Relaxed crystal structures

FeInN2 (Pna21), relaxed in r2SCAN:
{"group": "Pna2_1", "cell": {"a": 5.815, "b": 6.7, "c": 5.464}, "sites": [["In", "4a", 0.0923, 0.6231, 0], ["Fe", "4a", 0.0777, 0.1265, 0.0022], ["N", "4a", 0.0642, 0.1086, 0.3557], ["N", "4a", 0.1013, 0.6409, 0.3975]]}

FeN (F-43m), relaxed in HSE06:
{"group": "F-43m", "cell": {"a": 4.493}, "sites": [["Fe", "4a", 0, 0, 0], ["N", "4c", 0.25, 0.25, 0.25]]}

SrLaFe2N3 (C2), relaxed in r2SCAN:
{"group": "C2", "cell": {"a": 6.203, "b": 10.947, "c": 6.89, "beta": 90.21}, "sites": [["Sr", "4c", 0.247, 0.0664, 0.6652], ["La", "4c", 0.7535, 0.9172, 0.831], ["Fe", "4c", 0.1415, 0.2846, 0.3627], ["Fe", "4c", 0.8618, 0.6912, 0.1293], ["N", "2a", 0, 0.5639, 0], ["N", "2b", 0, 0.4055, 0.5], ["N", "4c", 0.1644, 0.1184, 0.2973], ["N", "4c", 0.841, 0.8565, 0.1886]]}

LaFeN2 (P3121), relaxed in r2SCAN:
{"group": "P3_121", "cell": {"a": 5.628, "c": 6.458}, "sites": [["La", "3b", 0.349, 0, "5/6"], ["Fe", "3a", 0.4183, 0, "1/3"], ["N", "6c", 0.4294, 0.3091, 0.2132]]}

Fe7GaN8 (F-43m), relaxed in r2SCAN:
{"group": "F-43m", "cell": {"a": 8.919}, "sites": [["Ga", "4a", 0, 0, 0], ["Fe", "4b", 0.5, 0.5, 0.5], ["Fe", "24g", -0.0003, 0.25, 0.25], ["N", "16e", 0.1252, 0.1252, 0.1252], ["N", "16e", 0.6253, 0.6253, 0.6253]]}
